Relaxed structures: amorphous SiO2/HfO2 with an oxide layer of 50% Nb and 50% Pa

Each slab has the added oxide between SiO2 below and HfO2 above. Learned potentials melted, quenched and relaxed it. DFT then relaxed only its middle, for up to 12 steps.

A slab (Hf24Nb4O116Pa4Si24), relaxed in r2SCAN:
172
Lattice="10.5 0 0 0 10.5 0 0 0 30" pbc="T T F"
O 8.393 4.509 5.211
O 8.244 7.063 5.201
O 7.973 9.884 5.285
O 0.347 5.81 5.422
O 7.394 2.097 5.553
O 5.726 4.216 5.686
O 3.001 4.612 5.715
Si 9.213 5.822 5.737
O 9.852 1.128 5.889
Si 7.237 3.66 5.99
Si 8.273 8.459 6.042
Si 8.248 0.815 6.062
O 0.649 3.451 6.133
Si 1.443 4.853 6.225
O 4.195 2.248 6.322
Si 4.308 3.884 6.409
O 9.821 8.393 6.479
Si 0.405 1.994 6.769
O 1.873 1.411 7.02
O 1.326 9.439 7.289
Si 3.43 1.327 7.41
O 9.158 5.789 7.364
O 7.431 8.527 7.458
O 3.8 10.243 7.514
O 7.784 0.582 7.615
O 7.485 3.846 7.602
O 1.698 5.361 7.756
Si 0.031 8.687 7.882
O 4.382 4.26 8.013
O 3.086 7.684 8.076
Si 2.68 9.255 8.137
O 10.147 2.132 8.165
Si 8.338 4.94 8.46
Si 7.905 9.722 8.496
Si 1.965 6.646 8.695
O 0.535 7.417 8.752
O 9.495 9.501 8.826
O 3.798 1.893 8.882
Si 4.132 3.402 9.39
O 7.398 5.811 9.422
O 9.315 4.166 9.474
Si 9.668 2.597 9.634
O 2.388 9.567 9.705
O 7.106 9.897 9.863
O 8.405 1.712 10.143
O 2.558 6.4 10.152
O 5.447 3.373 10.34
O 2.951 3.936 10.39
O 8.914 7.504 10.747
Si 7.554 0.566 10.903
O 0.225 2.642 10.861
Si 7.66 6.47 10.882
Si 2.604 5.261 11.289
O 6.194 6.998 11.306
Si 2.297 9.184 11.273
O 6.178 1.131 11.508
O 1.11 8.149 11.669
Si 5.664 2.634 11.77
O 0.996 5.195 11.79
O 3.695 8.66 11.889
O 1.921 0.111 11.968
O 8.328 5.611 12.127
Hf 10.18 6.914 12.141
O 8.47 10.443 12.079
O 3.62 5.613 12.495
Nb 0.261 3.415 12.628
O 6.855 3.381 12.581
O 4.336 2.617 12.685
Pa 5.052 7.457 12.989
O 0.25 1.67 13.331
O 6.638 8.921 13.281
Si 8.146 9.44 13.297
Si 1.413 0.568 13.392
O 9.281 8.236 13.383
O 9.416 4.072 13.612
O 1.823 3.716 13.708
Nb 7.418 4.549 13.946
O 6.592 6.157 14.05
O 2.636 1.151 14.336
O 0.838 9.954 14.393
Pa 3.654 3.331 14.542
O 0.363 6.625 14.473
O 5.471 3.949 14.725
O 8.613 10.096 14.716
O 4.17 7.929 14.854
Hf 10.252 8.491 15.291
O 7.882 3.931 15.713
O 6.293 10.453 15.771
Si 0.823 5.893 15.87
O 8.251 7.814 15.956
O 2.437 5.938 16.079
O 4.274 1.766 16.307
O 0.241 4.455 16.308
O 1.681 8.809 16.288
Pa 2.087 0.395 16.397
Nb 7.811 9.46 16.471
O 1.968 2.596 16.56
Hf 3.429 7.67 16.623
O 0.095 6.953 16.93
O 9.655 9.944 16.914
Nb 5.326 0.607 17.223
O 3.882 9.765 17.175
O 5.003 6.894 17.524
Hf 7.821 3.523 17.634
O 6.813 1.767 17.957
O 6.224 4.598 17.986
O 9.524 2.17 18.053
Pa 0.732 3.387 18.069
O 6.771 9.426 18.095
O 1.283 0.849 18.252
O 9.293 4.777 18.64
Si 5.645 5.949 18.651
O 2.176 7.953 18.806
O 1.526 5.226 18.944
Hf 0.366 7.086 18.948
Hf 9.838 0.097 18.959
O 4.755 1.004 19.137
O 9.597 8.592 19.179
O 7.001 6.508 19.473
O 4.408 5.532 19.674
O 5.091 8.14 19.945
O 8.079 0.203 19.96
O 7.687 3.317 20.046
Hf 6.609 1.614 20.132
Hf 6.954 8.784 20.111
O 2.117 3.12 20.332
Hf 8.376 5.211 20.394
Hf 3.274 8.485 20.436
Hf 3.444 1.605 20.512
O 0.258 0.378 20.622
Hf 2.79 5.08 20.585
O 10.069 6.311 20.717
O 5.069 2.865 20.846
O 2.828 10.304 20.828
O 5.968 10.19 21.215
O 2.16 6.928 21.264
O 7.245 7.572 21.827
O 9.073 4.443 22.233
O 9.625 8.574 22.164
O 3.949 4.958 22.39
O 3.966 1.578 22.55
O 6.58 1.576 22.499
O 9.287 1.681 22.527
O 6.477 5.023 22.508
O 4.016 8.428 22.514
Hf 10.374 10.488 22.464
O 1.195 5.051 22.733
Hf 0.525 7.047 22.715
Hf 5.456 3.305 22.885
Hf 5.562 6.838 22.915
Hf 0.124 3.249 22.992
O 1.267 1.392 23.057
Hf 5.363 0.017 23.228
O 1.288 8.995 23.263
Hf 8.138 8.259 23.587
O 6.162 8.786 23.717
Hf 8.049 4.951 23.911
O 9.441 6.684 23.923
Hf 2.743 5.054 24.035
O 8.877 10.159 24.026
Hf 7.917 1.638 24.064
Hf 2.842 1.774 24.196
Hf 2.983 8.4 24.172
O 4.089 3.375 24.426
O 6.81 3.39 24.394
O 7.011 6.625 24.413
O 4.168 6.666 24.434
O 9.285 3.308 24.545
O 1.713 6.809 24.476
O 1.612 3.384 24.598
O 3.544 10.355 24.621
O 6.3 0.695 24.803

A slab (Hf24Nb4O116Pa4Si24), relaxed in r2SCAN:
172
Lattice="10.5 0 0 0 10.5 0 0 0 30" pbc="T T F"
O 4.413 2.258 5.335
O 3.94 5.146 5.385
O 2.058 3.404 5.524
O 4.41 7.723 5.639
O 5.436 10.142 5.726
O 2.868 0.084 5.795
O 1.858 6.798 5.794
O 9.622 7.086 5.843
Si 3.628 3.621 5.869
O 0.536 1.276 6.032
O 7.02 7.79 6.001
Si 4.308 0.776 6.083
Si 3.434 6.524 6.121
O 0.703 9.109 6.213
Si 5.616 8.594 6.29
O 10.113 3.799 6.364
Si 0.883 2.815 6.453
O 7.891 5.193 6.473
Si 0.564 7.515 6.471
Si 1.424 10.497 6.532
Si 8.194 6.815 6.594
Si 8.693 3.921 7.138
O 8.135 2.381 7.185
O 3.928 3.719 7.458
O 4.317 1.161 7.675
O 3.536 6.479 7.731
O 5.439 8.671 7.907
O 1.507 2.741 7.969
O 0.491 7.145 8.067
O 1.609 0.13 8.154
O 6.822 0.281 8.203
O 8.406 7.182 8.175
Si 4.563 2.6 8.412
Si 7.302 1.797 8.469
O 6.127 2.892 8.51
O 8.848 4.271 8.698
Si 1.221 1.483 8.956
Si 9.74 7.282 9.113
Si 6.03 9.64 9.057
Si 3.608 6.516 9.379
O 10.236 1.661 9.531
O 5.176 6.534 9.734
O 4.059 2.878 9.884
O 2.871 7.862 9.948
O 7.826 1.779 9.995
O 6.826 8.535 10.009
Si 8.829 4.972 10.141
O 10.024 6.054 10.123
O 9.598 8.556 10.108
O 5.097 10.396 10.141
O 2.136 1.298 10.254
O 3.017 5.389 10.419
O 7.504 5.818 10.459
Si 6.439 7.038 10.576
Si 9.225 2.164 10.68
Si 3.164 2.234 11.039
O 9.223 3.744 11.081
Si 2.676 8.305 11.501
O 3.027 9.849 11.636
Si 4.517 10.448 11.666
O 2.251 3.314 11.752
Si 2.618 4.883 11.931
O 4.218 1.492 12.039
O 1.166 8.205 12.038
Nb 9.814 8.222 12.028
O 9.428 1.462 12.1
O 6.229 7.2 12.175
O 1.259 5.579 12.434
O 3.693 7.543 12.508
O 9.279 6.662 12.734
O 5.356 9.603 12.758
Si 5.161 7.989 13.115
O 3.602 4.862 13.236
O 9.331 9.454 13.264
Si 8.993 2.042 13.56
O 9.2 3.634 13.73
O 7.415 1.622 13.8
Pa 0.018 5.274 14.104
O 1.502 3.448 14.58
O 9.927 1.352 14.663
O 5.331 7.71 14.67
O 4.599 2.794 14.913
O 0.475 7.861 14.983
Nb 3.278 4.189 15.07
Nb 6.268 1.974 15.276
Pa 10.345 9.723 15.337
O 8.85 5.955 15.355
O 1.661 0.478 15.641
O 1.267 5.67 15.751
O 4 5.646 15.884
O 7.238 3.274 16.062
O 6.204 0.601 16.438
Pa 0.91 2.209 16.426
Hf 5.209 7.096 16.577
O 9.902 3.683 16.718
Nb 8.249 4.902 16.738
O 2.759 3.472 16.872
O 10.009 0.617 17.019
O 9.552 8.606 17.042
Hf 0.465 7.03 17.067
O 6.812 8.235 17.073
O 6.528 5.544 17.246
O 1.575 8.604 17.574
O 4.292 8.559 17.596
O 9.357 5.971 17.925
Pa 6.232 9.664 18.346
O 8.079 3.908 18.606
O 1.319 5.71 18.615
O 4.436 5.73 18.686
Hf 10.043 9.805 18.717
O 1.31 0.392 18.796
O 4.437 0.386 18.753
O 1.106 3.056 18.761
O 4.657 3.126 18.788
O 8.168 0.151 18.854
Hf 2.915 4.185 18.938
Hf 2.873 9.513 18.86
Hf 10.019 4.317 19.122
Hf 6.171 4.389 19.108
O 10.484 8.1 19.626
O 5.826 8.223 19.81
O 2.872 7.995 20.149
Hf 8.091 1.472 20.427
Hf 1.159 1.634 20.398
Hf 4.647 1.637 20.355
O 6.506 2.735 20.354
O 9.744 2.682 20.362
Hf 1.167 6.774 20.416
Hf 4.597 6.823 20.399
O 2.879 2.779 20.488
O 9.953 0.192 20.735
O 2.872 0.218 20.794
O 6.316 0.276 20.757
O 2.867 5.438 20.774
O 6.124 5.439 20.754
O 10.175 5.378 20.765
O 1.127 1.371 22.462
O 4.628 1.368 22.459
O 8.129 1.368 22.46
O 1.127 6.621 22.469
O 4.627 6.619 22.464
O 8.132 6.618 22.467
O 1.129 4.095 22.662
O 4.628 4.095 22.66
O 8.131 4.093 22.66
O 1.13 9.344 22.659
O 4.63 9.343 22.657
O 8.133 9.342 22.659
Hf 2.88 10.458 22.945
Hf 6.382 10.456 22.944
Hf 9.881 10.458 22.946
Hf 2.879 5.209 22.952
Hf 6.38 5.207 22.951
Hf 9.88 5.209 22.953
Hf 1.129 2.621 24.048
Hf 4.629 2.619 24.045
Hf 8.13 2.619 24.046
Hf 4.63 7.872 24.048
Hf 1.13 7.874 24.052
Hf 8.132 7.871 24.05
O 2.882 1.327 24.415
O 6.379 1.327 24.413
O 9.877 1.326 24.418
O 2.885 6.578 24.424
O 6.377 6.579 24.419
O 9.878 6.576 24.428
O 2.878 3.767 24.475
O 6.379 3.767 24.473
O 9.88 3.766 24.476
O 2.879 9.02 24.472
O 6.381 9.02 24.471
O 9.882 9.018 24.475

A slab (Hf24Nb4O116Pa4Si24), relaxed in r2SCAN:
172
Lattice="10.5 0 0 0 10.5 0 0 0 30" pbc="T T F"
O 0.461 9.756 5.265
O 0.655 1.933 5.371
O 9.621 7.134 5.46
O 3.019 0.403 5.698
O 9.746 4.379 5.764
Si 1.363 0.512 5.874
O 8.379 9.39 5.949
Si 9.87 8.713 5.959
Si 10.28 2.947 6.355
Si 9.252 5.818 6.408
O 5.738 10.232 6.378
O 7.651 5.815 6.814
O 3.642 8.702 6.816
Si 4.124 10.233 6.755
O 8.962 2.128 6.893
O 4.944 6.432 6.892
Si 7.14 9.61 7.006
O 2.16 6.698 7.355
O 0.056 8.493 7.412
O 1.25 0.537 7.491
Si 3.674 7.267 7.527
Si 6.43 6.566 7.606
O 0.745 3.134 7.671
O 6.796 8.162 7.669
O 10.139 5.967 7.764
Si 0.728 7.141 8.007
O 7.773 0.113 8.119
O 4.055 0.388 8.249
Si 8.644 1.46 8.345
Si 0.999 1.764 8.528
O 6.143 5.999 9.128
O 3.961 7.389 9.122
O 10.046 1.378 9.191
O 7.556 2.261 9.272
O 2.301 1.96 9.46
Si 3.658 1.063 9.643
O 0.93 7.387 9.613
O 4.984 1.885 10.107
Si 5.125 6.843 10.093
Si 6.573 1.653 10.416
O 6.899 0.069 10.686
O 5.981 8.033 10.781
O 3.276 10.455 10.756
Si 0.715 6.935 11.148
O 0.836 5.315 11.224
O 4.297 5.974 11.175
Si 6.493 9.31 11.628
O 9.757 7.449 11.686
O 6.896 2.463 11.768
O 8.936 4.646 11.79
O 0.485 2.895 12.165
Si 10.483 4.431 12.27
O 6.388 5.234 12.275
O 1.782 7.413 12.293
O 5.221 9.858 12.483
O 1.288 0.166 12.57
Si 4.84 5.487 12.621
O 7.742 8.865 12.583
Nb 3.415 10.396 12.67
Si 7.837 5.034 12.904
Si 8.912 7.804 13.03
O 4.201 4.066 13.098
O 8.927 1.431 13.153
Si 7.52 2.255 13.226
Nb 0.328 1.42 13.404
O 3.516 1.508 13.543
O 8.12 6.473 13.614
O 0.059 4.923 13.827
O 4.552 6.596 13.77
O 7.801 3.727 13.884
O 3.028 9.092 13.925
O 6.419 1.481 14.108
O 9.906 8.236 14.236
Pa 2.205 7.194 14.374
Nb 3.201 3.269 14.507
O 1.367 2.663 14.628
O 2.472 4.964 14.888
O 5.877 9.476 14.934
O 0.092 0.579 15.178
Si 6.531 0.41 15.308
O 8.116 0.13 15.468
Pa 5.806 7.592 15.78
Pa 0.231 4.383 16.044
O 3.542 7.399 15.978
O 0.628 6.4 16.08
O 1.386 8.733 16.063
Si 9.37 0.854 16.169
O 3.921 2.968 16.211
O 6.342 3.682 16.199
O 9.175 2.449 16.437
O 7.939 7.876 16.364
O 8.762 5.062 16.523
Pa 9.896 8.257 16.515
O 5.956 0.998 16.672
O 5.678 6.207 17.12
Nb 7.657 3.646 17.257
O 1.765 3.674 17.329
O 5.086 8.984 17.439
Hf 2.921 8.698 17.46
O 9.495 10.47 17.536
O 3.118 0.156 17.593
Si 3.319 3.404 17.671
Hf 5.151 0.284 18.332
O 4.025 4.569 18.53
O 9.983 7.404 18.611
O 10.029 4.355 18.652
O 3.528 2.218 18.826
O 7.408 2.232 18.754
O 1.427 9.09 18.799
O 7.104 4.71 18.859
O 3.647 7.369 18.938
Hf 5.297 6.136 19.175
O 7.138 7.167 19.166
O 0.196 1.593 19.287
Hf 8.759 0.777 19.376
Hf 8.822 5.862 19.36
O 6.835 10.159 19.412
Hf 2.048 0.588 19.483
O 3.985 10.191 19.939
Hf 0.174 3.385 20.425
O 1.86 4.395 20.457
Hf 0.26 8.4 20.462
O 9.098 9.661 20.464
Hf 7.018 3.355 20.588
Hf 3.627 3.478 20.596
Hf 7.277 8.54 20.561
O 5.341 4.748 20.718
Hf 3.364 8.451 20.663
O 8.86 4.516 20.867
O 5.334 7.577 20.938
O 2.077 1.967 21.025
O 8.704 1.96 21.011
O 5.402 2.155 20.976
O 1.784 7.2 21.048
O 8.942 7.206 21.012
O 1.685 9.814 21.035
O 0.116 3.172 22.682
O 3.613 3.174 22.679
O 7.114 3.175 22.679
O 0.118 8.425 22.675
O 3.616 8.424 22.677
O 7.118 8.425 22.676
O 0.115 0.645 22.875
O 3.615 0.647 22.872
O 7.117 0.649 22.873
O 0.112 5.897 22.876
O 3.616 5.897 22.875
O 7.113 5.897 22.874
Hf 1.865 1.761 23.163
Hf 5.366 1.761 23.161
Hf 8.867 1.762 23.165
Hf 1.864 7.011 23.159
Hf 5.365 7.012 23.16
Hf 8.863 7.011 23.162
Hf 0.114 4.425 24.265
Hf 3.614 4.424 24.264
Hf 7.112 4.425 24.264
Hf 0.115 9.672 24.263
Hf 3.615 9.675 24.261
Hf 7.116 9.675 24.261
O 1.865 3.129 24.636
O 5.364 3.128 24.634
O 8.866 3.13 24.636
O 1.864 8.379 24.63
O 5.367 8.38 24.631
O 8.865 8.38 24.632
O 1.866 0.32 24.689
O 5.364 0.321 24.686
O 8.864 0.321 24.691
O 1.864 5.57 24.687
O 5.364 5.571 24.688
O 8.861 5.57 24.69

A slab (Hf24Nb4O116Pa4Si24), relaxed in r2SCAN:
172
Lattice="10.5 0 0 0 10.5 0 0 0 30" pbc="T T F"
O 3.448 8.718 5.316
O 6.03 9.548 5.445
O 0.634 7.739 5.47
O 8.596 8.468 5.804
O 4.009 0.845 5.912
Si 2.166 7.961 6.041
Si 4.506 9.771 6.027
O 7.993 0.663 6.077
O 9.42 3.087 6.195
Si 7.485 9.611 6.218
O 9.349 5.873 6.287
O 2.666 6.396 6.268
O 3.148 3.468 6.379
Si 9.773 7.464 6.36
O 10.472 0.589 6.461
Si 9.185 1.55 6.755
Si 3.411 1.947 6.974
Si 9.834 4.478 7.001
Si 2.521 4.906 6.976
O 0.948 4.583 7.149
O 1.863 9.152 7.156
O 6.379 5.295 7.347
Si 1.078 0.036 7.517
O 2.069 1.305 7.633
O 4.611 9.432 7.624
O 7.209 9.273 7.781
O 10.144 7.732 7.937
O 4.399 2.02 8.272
O 3.348 5.159 8.333
O 8.902 1.745 8.355
O 9.188 4.302 8.489
Si 5.838 8.989 8.579
Si 6.058 5.881 8.706
O 0.243 10.16 8.857
O 5.655 7.423 8.967
O 1.812 7.526 9.245
Si 0.408 8.464 9.154
Si 9.083 2.974 9.399
Si 2.522 6.081 9.582
Si 3.989 2.098 9.831
O 2.635 2.935 10.007
O 6 9.763 9.968
O 1.341 5.129 10.147
O 6.225 5.153 10.128
O 10.474 2.82 10.21
O 7.859 3.1 10.449
O 3.684 0.654 10.489
O 5.239 2.735 10.604
O 10.159 8.282 10.566
Si 1.32 3.583 10.658
O 3.637 6.333 10.742
Si 6.45 3.738 10.917
Si 6.386 9.226 11.45
O 3.388 8.824 11.537
O 5.791 7.728 11.64
O 7.953 9.249 11.688
Si 4.196 7.436 11.786
Si 3.896 10.334 11.842
Si 9.425 8.627 11.955
O 1.405 3.517 12.266
O 5.47 10.226 12.374
O 6.395 3.955 12.525
O 9.284 7.267 12.829
O 10.226 9.722 12.842
O 3.162 0.503 13.107
O 3.804 4.07 13.222
O 4.025 7.034 13.337
O 0.928 5.841 13.495
Si 5.326 3.879 13.753
Nb 1.995 4.265 13.895
Si 10.167 6.689 14.063
O 10.1 1.488 14.374
O 5.397 2.484 14.619
O 5.602 5.238 14.673
Nb 10.096 10.274 14.675
O 2.462 2.472 14.896
O 0.303 3.761 14.915
O 0.223 7.964 14.93
O 8.233 9.676 14.935
O 9.182 5.722 14.96
Pa 3.875 0.696 15.062
Nb 4.484 6.67 15.13
O 2.887 5.592 15.23
O 3.527 8.963 15.23
O 7.979 3.283 15.362
Si 9.304 4.201 15.496
O 1.369 10.402 15.57
O 5.929 7.899 15.694
O 5.958 0.397 16.075
Pa 1.912 8.297 16.423
Nb 7.205 9.078 16.369
Pa 0.917 2.167 16.488
Hf 6.646 2.303 16.535
O 9.77 0.54 16.795
O 5.44 3.791 16.889
O 9.746 3.843 17.027
O 8.375 7.762 16.956
O 3.262 0.978 17.06
O 3.726 7.077 17.053
O 2.144 3.497 17.348
O 0.697 7.371 17.618
O 7.423 9.842 18.173
O 7.879 2.261 18.34
Pa 4.092 3.847 18.45
O 2.469 9.205 18.447
O 5.375 1.845 18.547
Hf 9.29 7.168 18.644
O 0.069 2.057 18.744
O 8.02 5.46 18.657
O 5.337 5.776 18.733
Hf 9.137 0.43 18.761
O 5.019 9.106 18.844
O 10.457 5.487 18.907
O 10.023 9.154 18.936
Hf 3.859 0.338 19.009
Hf 9.255 3.862 19.031
Hf 3.987 7.309 19.086
O 2.89 5.368 19.313
O 3.028 2.337 19.562
O 7.731 7.564 20.019
Hf 6.6 2.121 20.213
Hf 6.678 5.649 20.191
Hf 1.163 9.091 20.178
Hf 6.575 9.227 20.173
Hf 1.251 5.775 20.337
O 7.77 0.43 20.388
Hf 1.275 1.934 20.377
O 2.45 7.51 20.423
O 2.432 0.181 20.455
O 5.275 3.835 20.549
O 7.844 3.769 20.518
O 5.203 0.417 20.703
O 10.442 0.394 20.708
O 0.261 3.804 20.711
O 10.444 7.346 20.703
O 5.286 7.354 20.743
O 1.155 2.119 22.377
O 6.405 2.109 22.378
O 1.158 5.607 22.372
O 6.407 5.611 22.375
O 1.157 9.11 22.376
O 6.408 9.105 22.378
O 3.88 2.108 22.571
O 9.128 2.113 22.569
O 3.882 5.608 22.568
O 9.131 5.611 22.565
O 3.881 9.107 22.568
O 9.133 9.114 22.571
Hf 4.996 0.358 22.862
Hf 10.246 0.364 22.861
Hf 4.997 3.86 22.861
Hf 10.248 3.862 22.858
Hf 5 7.358 22.861
Hf 10.248 7.359 22.856
Hf 2.412 2.11 23.96
Hf 7.662 2.11 23.961
Hf 2.413 5.607 23.957
Hf 7.665 5.609 23.959
Hf 2.413 9.107 23.959
Hf 7.663 9.108 23.96
O 1.119 0.365 24.33
O 6.368 0.359 24.331
O 1.12 3.865 24.334
O 6.371 3.862 24.331
O 1.121 7.359 24.328
O 6.372 7.36 24.335
O 3.559 0.356 24.384
O 8.809 0.361 24.386
O 3.562 3.858 24.385
O 8.812 3.86 24.384
O 3.562 7.357 24.385
O 8.813 7.358 24.381

A slab (Hf24Nb4O116Pa4Si24), relaxed in r2SCAN:
172
Lattice="10.5 0 0 0 10.5 0 0 0 30" pbc="T T F"
O 0.962 0.732 5.437
O 6.463 9.793 5.384
O 8.982 10.395 5.445
O 8.366 7.775 5.622
O 3.79 0.089 5.665
O 9.45 2.54 5.686
O 7.145 3.904 5.765
Si 9.97 1.032 6.045
O 9.337 5.275 5.995
Si 7.912 9.303 5.963
O 4.889 5.607 6.068
O 4.597 8.189 6.112
Si 5.062 9.721 6.222
Si 2.286 0.317 6.301
O 4.737 3.018 6.308
Si 8.681 3.822 6.333
Si 5.747 4.28 6.5
Si 9.066 6.73 6.677
Si 4.341 6.861 6.973
O 0.046 7.358 7.007
O 1.889 9.407 7.013
O 2.49 1.681 7.175
O 2.732 6.909 7.318
Si 3.699 2.698 7.498
Si 1.471 7.931 7.571
O 7.829 9.237 7.597
O 9.979 0.842 7.661
O 5.452 10.163 7.761
O 8.011 6.479 7.936
O 8.748 3.639 7.953
O 3.157 4.156 8.038
O 6.177 4.528 8.05
O 5.326 6.929 8.283
O 4.516 2.015 8.716
O 0.675 4.201 8.677
Si 6.609 5.971 8.657
Si 6.807 9.943 8.651
O 7.854 0.596 9.217
Si 9.472 0.853 9.204
Si 9.709 3.777 9.233
O 1.288 8.174 9.169
Si 2.139 3.932 9.318
O 2.587 10.427 9.53
Si 3.469 1.281 9.771
O 9.715 2.304 9.905
O 2.314 2.412 9.917
O 10.406 10.278 10.001
O 6.193 9.403 10.06
Si 1.35 9.508 10.094
O 6.873 6.023 10.229
O 9.282 4.948 10.258
O 2.423 4.764 10.661
O 4.487 0.891 10.951
Si 8.172 5.718 11.148
Si 5.293 10.017 11.275
O 1.646 9.073 11.639
O 4.252 8.878 11.721
O 8.713 7.111 11.835
Si 2.168 4.33 12.215
O 7.699 4.705 12.302
O 1.106 3.134 12.564
O 6.173 10.476 12.554
Si 2.924 9.001 12.663
O 1.607 5.73 12.782
O 3.555 3.919 12.954
O 8.694 2.249 13.538
Nb 8.778 7.841 13.624
O 8.447 9.651 13.64
O 2.955 10.306 13.621
O 3.044 7.767 13.714
O 5.937 3.271 13.934
O 10.041 4.871 14.027
Si 0.753 5.958 14.115
O 0.056 7.44 14.093
Pa 7.119 0.831 14.185
Nb 0.185 2.542 14.195
Si 4.578 4.149 14.177
Pa 7.868 4.358 14.337
O 7.639 6.565 14.268
O 4.946 5.726 14.37
O 0.688 0.84 14.559
O 1.503 3.195 15.366
O 1.791 5.884 15.382
Nb 2.511 0.218 15.485
Pa 3.831 7.161 15.585
O 9.448 3.102 15.713
O 4.049 3.76 15.679
O 7.037 1.928 15.843
O 6.538 9.915 15.848
O 3.842 1.26 15.876
O 8.57 8.257 15.938
O 3.233 9.058 16.104
O 7.2 4.512 16.445
O 9.663 5.852 16.623
Hf 2.321 4.343 16.758
Si 9.663 7.423 16.827
O 0.544 8.229 16.813
O 3.61 5.889 17.136
O 1.462 0.381 17.225
Pa 5.744 3.022 17.28
Nb 7.304 9.149 17.323
Hf 9.123 4.052 17.407
O 6.1 7.735 17.571
O 0.624 3.751 18.077
O 8.807 10.375 18.106
O 5.51 1.325 18.209
O 3.353 3.285 18.232
O 9.018 7.846 18.314
Hf 0.25 9.566 18.316
O 7.844 2.797 18.384
Hf 2.019 1.654 18.85
O 3.639 7.83 18.998
O 6.616 9.587 19.195
O 5.733 4.151 19.266
O 8.945 4.819 19.328
O 3.329 0.454 19.435
O 0.306 0.783 19.491
Hf 5.528 7.804 19.625
O 0.93 8.328 19.715
O 2.027 5.462 19.85
Hf 5.193 0.639 20.116
Hf 8.803 0.765 20.088
Hf 0.349 4.259 20.145
Hf 7.476 3.701 20.238
Hf 3.719 4.153 20.208
O 7.12 6.725 20.221
Hf 8.907 7.448 20.33
O 1.894 2.97 20.392
Hf 2.487 7.332 20.407
O 7.044 1.729 20.496
O 9.253 9.417 20.747
O 9.53 2.655 20.755
O 4.391 6.046 20.814
O 4.555 2.454 20.889
O 10.2 6.059 20.948
O 4.838 9.285 20.899
O 3.198 0.683 22.475
O 8.451 0.689 22.461
O 3.199 4.172 22.482
O 8.451 4.184 22.461
O 3.201 7.67 22.475
O 8.453 7.682 22.459
O 0.476 0.685 22.671
O 5.722 0.684 22.659
O 0.477 4.183 22.674
O 5.724 4.183 22.665
O 0.479 7.685 22.666
O 5.725 7.681 22.655
Hf 9.862 5.935 22.949
Hf 4.604 2.433 22.961
Hf 9.86 2.435 22.953
Hf 4.606 5.931 22.96
Hf 4.608 9.431 22.952
Hf 9.863 9.434 22.95
Hf 7.192 0.685 24.044
Hf 7.195 4.185 24.046
Hf 7.195 7.684 24.041
Hf 1.944 0.68 24.062
Hf 1.942 4.179 24.066
Hf 1.943 7.68 24.06
O 3.235 2.425 24.439
O 8.482 2.438 24.418
O 3.234 5.929 24.434
O 8.483 5.938 24.413
O 3.235 9.426 24.423
O 8.482 9.435 24.411
O 0.791 2.432 24.49
O 6.043 2.434 24.48
O 0.791 5.935 24.486
O 6.044 5.938 24.48
O 0.792 9.432 24.488
O 6.044 9.434 24.474
